Relaxed structures from a DFT study of gaseous InHI2; name: hydridodiiodoindium

They can include metastable forms and fragments. An ion may have rearranged or come apart. Learned potentials proposed many of the starting structures.

The neutral form of InHI2 (1 H, 2 I and 1 In atoms, singlet), relaxed in ωB97X-D3(BJ):
4
pbc="F F F"
In -0.185 -0.116 -0.174
H -1.316 -0.824 -1.226
I 2.34 -0.764 -0.176
I -0.838 1.704 1.575

The cation of InHI2 (1 H, 2 I and 1 In atoms, charge +1, doublet), relaxed in ωB97X-D3(BJ):
4
pbc="F F F"
In -0.398 -0.262 -0.41
H -1.457 -0.945 -1.498
I 2.174 -0.109 0.196
I -0.319 1.316 1.713

The anion of InHI2 (1 H, 2 I and 1 In atoms, charge -1, doublet), relaxed in ωB97X-D3(BJ):
4
pbc="F F F"
In 0.261 -0.247 0.63
H -0.833 -1.628 0.441
I 1.87 -0.167 -1.624
I -1.298 2.043 0.552
